Relaxed structures: amorphous As42Te47.6Se10.4

A learned potential made each cell by melting and quenching, and set its density. DFT then relaxed only the atoms.

A cell of the glass (As34Se8Te38), relaxed in r2SCAN-D3:
80
Lattice="13.6812 0 0 0 13.6812 0 0 0 13.6812" pbc="T T T"
As 12.458 12.198 0.411
Te 9.853 12.844 0.687
Te 9.156 3.228 0.85
Te 11.674 6.172 0.916
As 5.262 1.216 1.155
Te 2.557 7.166 1.475
As 4.133 12.809 1.802
Te 5.368 4.654 1.854
As 11.464 8.682 1.869
Se 9.126 9.144 2.011
Te 12.292 1.433 2.511
As 2.665 2.512 2.513
As 1.506 9.237 2.623
As 7.072 0.919 2.85
Te 9.988 4.854 2.88
Te 6.642 6.871 2.889
Te 0.274 3.501 3.121
Te 6.479 12.137 3.286
As 13.657 7.627 3.733
Te 3.023 0.307 3.922
As 4.086 3.975 3.99
Te 12.536 11.549 4.34
Te 9.745 12.073 4.313
Te 3.17 9.73 4.58
Se 1.576 6.158 4.814
Te 5.71 1.985 4.94
As 3.764 7.229 5.102
Te 8.144 3.645 5.231
Te 11.377 1.339 5.42
As 6.951 5.981 5.419
Te 9.134 7.434 5.624
Se 7.43 9.392 5.553
Te 12.802 9.192 5.719
Te 11.873 5.232 6.107
As 13.098 2.906 6.534
As 9.067 10.815 6.547
Te 5.085 12.102 6.561
Te 0.884 12.9 7.213
As 7.528 12.587 7.419
As 13.497 6.707 7.577
As 3.403 7.152 7.613
Se 4.463 4.98 7.834
As 3.526 10.585 8.105
As 10.716 0.246 8.423
Te 12.364 11.805 8.377
Se 3.139 1.76 8.582
Te 5.256 8.722 8.654
Se 6.78 1.986 8.762
Te 12.256 2.299 9.033
As 7.639 4.179 9.135
As 10.203 6.246 9.082
As 11.959 7.976 9.089
Te 0.643 5.093 9.562
As 1.848 13.661 9.551
As 5.612 5.348 9.936
Te 7.008 11.58 9.856
As 4.922 1.544 10.238
Te 8.315 7.707 10.193
As 1.691 8.41 10.162
As 3.557 11.918 10.16
Te 9.501 10.475 10.31
As 13.377 7.15 10.958
Te 10.15 13.476 11.026
As 8.835 3.579 11.221
As 10.819 5.1 11.202
Se 4.807 3.631 11.436
Te 1.574 10.677 11.482
Se 3.046 6.932 11.566
As 12.714 13.27 11.829
Te 1.586 2.598 12.515
As 9.739 6.789 12.682
Te 12.535 2.045 12.814
Te 6.824 0.366 12.969
As 7.939 5.057 13.049
Te 2.421 0.056 13.184
As 3.655 8.556 13.228
Te 12.302 9.687 13.223
Te 6.486 11.006 13.275
Te 6.2 8.024 13.418
As 9.071 10.417 13.608

A cell of the glass (As34Se9Te39), relaxed in r2SCAN-D3:
82
Lattice="13.8037 0 0 0 13.8037 0 0 0 13.8037" pbc="T T T"
As 4.288 5.076 0.062
As 0.886 10.09 0.577
Te 11.222 0.874 0.794
Te 12.517 6.343 0.883
As 0.62 12.507 1.067
As 4.667 11.899 1.23
Te 4.399 7.455 1.25
Te 9.571 11.15 1.307
As 0.921 5.216 1.908
Te 2.871 13.642 1.876
Te 6.547 13.594 1.883
As 6.629 4.223 2.26
Se 0.266 2.953 2.467
Te 6.743 6.805 2.573
As 9.963 13.333 2.693
As 10.245 3.81 2.754
Te 4.161 3.449 2.911
Te 11.211 6.263 3.305
Te 4.811 10.24 3.361
Te 1.729 7.758 3.834
Te 12.367 10.178 3.868
As 2.213 10.355 3.87
Se 8.197 3.765 4.051
Te 12.097 12.935 4.219
Se 11.196 2.559 4.609
As 13.214 3.881 4.579
Te 4.177 0.263 4.779
As 2.753 4.613 4.851
Te 8.267 11.196 5.443
As 4.634 6.038 5.528
As 7.965 0.001 5.555
Te 1.841 13.164 6.127
Te 0.469 7.475 6.288
As 2.189 10.58 6.334
Se 5.871 4.14 6.377
As 10.294 8.097 6.455
As 12.42 9.486 6.47
Te 0.268 2.406 6.606
As 2.838 2.889 6.647
Te 4.793 10.452 6.591
As 7.528 5.78 6.945
Te 5.877 0.55 7.037
Te 11.419 5.755 7.049
As 10.515 11.727 7.016
As 9.739 0.34 7.306
Te 3.798 6.833 7.957
Te 13.11 12.847 8.066
Te 9.272 4.311 8.229
As 7.179 8.941 8.212
As 3.231 4.264 8.716
As 9.565 8.521 8.806
As 6.347 6.737 8.968
Se 10.082 10.824 9.235
Te 8.139 0.401 9.378
Te 4.243 10.839 9.373
Te 13.254 8.971 9.61
Te 2.343 0.802 9.685
As 0.574 11.353 9.742
Te 0.879 4.502 9.817
As 6.78 10.545 10.084
Te 11.856 1.999 10.328
Te 4.826 13.78 10.764
As 6.149 3.915 11.025
As 10.191 0.095 11.059
Te 11.477 6.25 11.144
As 8.839 6.474 11.108
Te 1.526 7.75 11.118
As 2.259 2.764 11.476
Se 4.588 5.704 11.55
As 12.99 12.258 11.618
Te 6.241 9.139 12.245
Te 11.905 3.865 12.427
Te 2.685 9.935 12.406
Te 5.299 1.989 12.635
Te 8.138 4.471 12.645
As 1.271 13.199 12.605
Te 8.908 8.608 12.668
As 9.09 0.973 13.109
Se 0.784 1.715 13.088
Se 12.719 10.318 13.052
Se 1.893 5.043 13.534
As 7.951 12.565 13.672

A cell of the glass (As34Se8Te38), relaxed in r2SCAN-D3:
80
Lattice="13.6812 0 0 0 13.6812 0 0 0 13.6812" pbc="T T T"
Te 9.049 4.433 0.07
Te 11.81 4.719 0.275
Te 2.292 5.389 0.268
As 4.922 8.257 0.521
As 8.636 9.738 0.649
As 2.904 9.608 0.894
As 7.099 0.452 1.045
As 0.741 0.987 1.084
Se 4.888 1.627 1.06
As 1.293 7.731 1.064
Te 13.102 10.479 1.204
Se 9.312 11.803 1.777
Te 2.604 13.04 1.957
Te 11.397 8.622 2.478
Te 8.45 2.023 2.635
As 12.712 13.631 2.63
Te 5.558 5.521 2.68
Te 12.08 5.943 2.728
Te 8.077 8.175 2.704
As 2.919 5.088 2.807
As 5.414 8.175 2.972
As 0.619 11.807 3.189
Se 2.241 7.344 3.313
Te 5.76 11.775 3.405
As 8.362 11.453 3.937
Te 13.376 1.927 4.234
Te 5.518 1.602 4.595
Te 8.063 5.325 4.83
Te 9.315 0.064 4.905
Te 11.845 11.172 5.513
Se 0.83 5.066 5.593
Te 0.071 9.081 5.805
As 11.898 7.187 5.93
Se 3.168 10.451 5.917
Te 3.55 0.27 6.037
As 5.113 11.844 5.99
Te 10.235 4.26 6.103
As 4.665 5.314 6.17
As 6.25 3.318 6.432
As 2.109 3.217 6.503
As 6.421 8.739 6.487
As 12.351 1.231 6.568
As 13.506 12.741 6.901
As 6.776 6.331 6.98
As 4.002 8.438 6.978
As 13.002 5.536 7.433
Te 9.175 12.074 7.368
Te 10.181 8.254 7.62
Te 8.832 2.341 7.781
As 3.504 4.454 8.213
Te 0.502 2.229 8.283
Te 7.155 0.061 8.383
As 5.1 2.55 8.54
As 1.154 6.668 8.695
Te 6.93 9.61 8.956
Te 0.285 9.117 9.104
Se 12.75 12.372 9.149
As 4.301 9.318 9.31
As 10.849 0.2 9.373
Te 10.559 6.405 9.636
As 7.17 6.654 9.983
Te 7.069 3.78 10.06
Te 4.563 6.995 10.508
Se 0.509 5.931 10.9
As 1.726 0.052 10.962
Te 11.49 2.397 10.955
As 10.472 12.604 11.547
As 0.017 8.173 11.653
Te 3.948 12.514 11.734
Se 8.05 12.572 11.67
Te 2.335 2.462 11.782
Te 10.975 7.996 11.827
Te 2.428 10.124 12.041
As 4.807 1.803 12.336
As 8.021 1.199 12.487
Te 5.699 4.324 12.548
Te 7.899 6.803 12.63
Te 13.626 13.069 12.829
As 10.525 0.998 12.937
Te 6.248 10.394 13.436

A cell of the glass (As34Se9Te39), relaxed in r2SCAN-D3:
82
Lattice="13.8037 0 0 0 13.8037 0 0 0 13.8037" pbc="T T T"
Te 13.674 8.306 0.031
As 7.86 6.623 0.642
As 11.048 11.572 0.724
Te 1.016 11.507 1.292
Te 7.646 13.686 1.322
Te 9.969 3.568 1.635
Te 7.233 4.407 1.847
Te 12.383 1.065 1.942
Te 3.894 5.287 1.868
Te 11.428 5.903 2.013
Te 0.408 5.209 2.208
As 7.547 11.257 2.342
Te 2.594 13.482 2.364
As 1 1.839 2.589
Se 7.354 8.027 2.555
As 9.916 11.559 2.921
Se 2.655 8.158 3.196
As 10.77 9.346 3.682
As 3.576 10.288 3.713
Te 5.485 1.494 3.924
Te 3.998 3.759 4.259
As 8.431 6.781 4.401
Te 8.282 1.79 4.703
Te 6.597 12.004 4.693
Se 0.455 1.793 4.88
As 0.629 4.958 4.851
Se 12.302 10.679 4.957
Te 12.05 6.154 5.249
As 5.488 9.691 5.195
Te 2.566 6.831 5.423
Se 9.23 8.774 5.472
As 0.24 9.024 5.52
Te 11.504 2.484 5.626
Te 1.884 11.119 5.63
Se 6.507 6.421 5.853
As 9.866 12.686 6.253
As 9.015 3.274 6.712
As 11.848 0.207 6.854
Te 3.813 0.601 6.853
Te 4.418 10.575 7.433
As 7.882 13.526 7.544
As 4.342 3.071 7.615
Te 2.038 4.374 7.996
As 7.231 5.792 8.129
Te 12.747 6.133 8.059
Te 0.065 8.753 8.14
Se 10.421 11.136 8.054
As 0.961 1.979 8.353
As 9.02 1.639 8.588
Te 4.907 6.8 8.941
Te 6.804 10.003 8.955
Te 0.986 12.063 8.961
Te 8.965 7.546 9.14
As 11.201 0.66 9.176
As 3.296 13.338 9.232
As 8.545 11.948 9.367
Te 12.594 2.832 9.613
As 10.289 5.313 9.717
As 4.33 2.813 10.063
As 5.899 0.897 10.313
As 2.258 1.435 10.391
As 8.121 1.909 10.919
Te 4.076 10.502 10.92
Te 7.998 4.485 11.168
As 1.443 10.618 11.175
As 4.831 5.695 11.338
As 13.001 8.022 11.326
Se 11.253 9.649 11.279
As 2.412 6.51 11.393
Te 11.622 5.827 11.943
Te 12.643 12.983 11.918
Te 1.312 4.363 12.444
Se 4.872 0.611 12.47
As 1.309 12.569 12.718
Te 8.055 10.332 12.887
Te 12.402 1.68 13.037
Te 5.822 7.613 12.952
Te 5.101 11.926 13.047
As 9.197 12.7 13.238
As 10.408 9.352 13.541
Te 2.693 7.951 13.57
Te 3.562 3.359 13.701

A cell of the glass (As34Se8Te38), relaxed in r2SCAN-D3:
80
Lattice="13.6812 0 0 0 13.6812 0 0 0 13.6812" pbc="T T T"
Te 4.384 0.599 0.13
Te 2.22 2.293 0.21
As 9.392 3.988 0.492
Se 0.809 5.611 0.63
Te 8.76 0.355 0.856
As 13.116 7.595 0.923
Te 4.317 6.296 1.748
As 6.866 5.57 2.033
As 10.357 12.349 2.08
As 6.132 3.145 2.158
Te 10.737 5.575 2.178
As 12.42 13.65 2.644
As 12.182 3.445 2.698
As 0.267 11.692 2.75
As 2.464 3.07 2.752
Se 2.293 13.016 2.832
As 0.615 4.776 2.911
As 8.128 1.844 2.953
Te 7.12 10.687 3.041
Te 8.621 8.328 3.085
Se 3.982 9.685 3.431
As 1.272 1.194 3.914
Te 11.056 9.45 4.072
Te 6.275 0.412 4.183
As 3.592 5.869 4.294
Se 9.678 12.816 4.429
Te 2.304 8.22 4.696
Te 5.773 3.165 4.801
As 11.785 7.025 4.904
Te 6.037 6.415 5.113
As 5.695 9.814 5.071
As 11.874 13.506 5.096
Te 11.873 3.324 5.338
As 9.415 4.346 5.256
Te 13.391 11.204 5.33
Se 2.574 1.141 5.991
As 9.811 6.569 6.346
As 2.512 12.425 6.284
Te 13.58 7.523 6.738
As 8.976 10.581 6.926
Te 5.192 12.013 6.862
Te 8.607 13.231 7.31
Te 8.321 3.219 7.376
Te 3.269 4.744 7.733
As 5.726 5.68 7.678
As 11.29 10.971 7.824
As 11.101 5.343 8.055
Te 4.984 8.066 8.546
As 10.906 13.328 8.524
Te 5.097 1.29 8.555
As 1.536 12.842 8.552
As 2.551 7.088 8.746
Te 8.418 9.238 9.132
Te 12.281 7.401 9.243
As 9.012 4.875 9.318
Te 1.357 10.354 9.457
As 4.753 11.275 9.654
As 3.505 13.41 9.968
Te 0.333 4.664 10.072
As 10.69 10.135 10.136
Se 6.89 12.248 10.286
Te 1.585 2.197 10.531
Te 5.158 3.313 10.498
Te 9.905 2.748 10.563
Te 10.296 12.579 11.078
As 13.12 0.771 11.159
Te 2.319 6.388 11.282
As 13.522 10.719 11.753
As 11.177 4.089 12.399
Te 4.794 8.005 12.408
Te 6.421 2.045 12.581
Te 11.46 7.404 12.57
Te 4.361 10.713 12.631
As 6.92 11.506 12.581
Se 0.64 12.843 12.575
Te 7.783 9.006 12.79
Te 12.352 1.966 13.417
Se 7.766 5.587 13.423
Te 10.552 9.923 13.415
Te 1.157 9.486 13.662

A cell of the glass (As34Se9Te39), relaxed in r2SCAN-D3:
82
Lattice="13.8037 0 0 0 13.8037 0 0 0 13.8037" pbc="T T T"
Te 3.883 11.635 0.418
Te 10.128 7.691 0.453
Te 13.752 5.428 1.062
Te 0.032 9.883 1.181
Te 9.444 3.565 1.328
As 10.371 13.522 1.598
Te 2.399 4.184 1.715
Te 5.607 9.947 1.796
As 1.661 1.668 1.861
Te 5.464 3.283 1.96
Te 8.838 11.417 2.041
Te 4.231 0.872 2.242
Te 8.282 1.221 2.174
As 0.181 12.186 2.398
As 3.827 8.23 2.652
Te 11.716 5.519 2.935
Te 5.615 6.354 3.242
As 0.557 8.319 3.218
Te 12.661 2.184 3.481
Se 2.211 11.729 3.586
Te 8.734 4.869 4.251
Te 12.007 8.093 4.256
Se 8.433 12.027 4.55
Te 12.356 12.034 4.498
As 3.457 5.577 4.675
As 6.029 12.062 4.685
As 3.782 9.16 4.946
As 0.032 0.383 5.03
As 1.401 9.902 4.982
As 2.554 2.115 5.21
As 7.815 2.741 5.397
Te 0.362 4.945 5.46
As 11.423 2.927 5.714
Se 4.362 3.66 5.767
Se 5.746 0.406 5.87
Se 9.69 1.341 6.065
As 3.37 0.025 6.282
As 3.724 7.221 6.496
Te 5.97 10.502 6.826
Te 1.111 7.215 6.899
Se 10.097 9.35 6.924
As 12.962 1.49 7.059
As 1.156 2.984 7.128
As 10.53 5.766 7.166
Te 8.518 7.427 7.476
As 7.36 4.003 7.587
Te 7.845 12.295 7.94
As 11.66 12.155 7.969
Te 1.951 10.711 8.217
As 9.629 3.909 8.547
Te 13.144 10.073 8.635
Te 2.743 0.834 8.679
Te 6.639 1.785 8.821
As 12.128 6.586 8.908
As 9.782 10.748 8.86
Te 3.132 5.067 9.228
Se 12.883 4.337 9.409
Te 12.117 0.023 9.929
Te 5.628 8.197 9.998
As 4.564 13.042 9.959
As 5.425 5.613 10.229
As 10.36 7.334 10.479
Te 8.858 5.204 10.735
Te 3.005 11.072 10.782
As 1.299 6.474 11.167
Te 6.859 11.731 11.31
Te 1.997 2.835 11.514
Te 6.639 2.203 11.572
As 13.681 4.429 11.738
As 4.443 0.701 12.002
Se 13.47 8.174 12.04
Te 11.7 12.229 12.142
As 11.669 6.611 12.412
As 4.629 5.248 12.532
As 6.368 8.771 12.5
Te 8.854 9.649 12.649
Te 10.465 2.347 12.664
Se 2.919 6.941 12.864
As 9.658 13.677 13.031
Te 0.884 0.936 13.259
As 5.955 13.043 13.368
Te 6.787 6.321 13.592
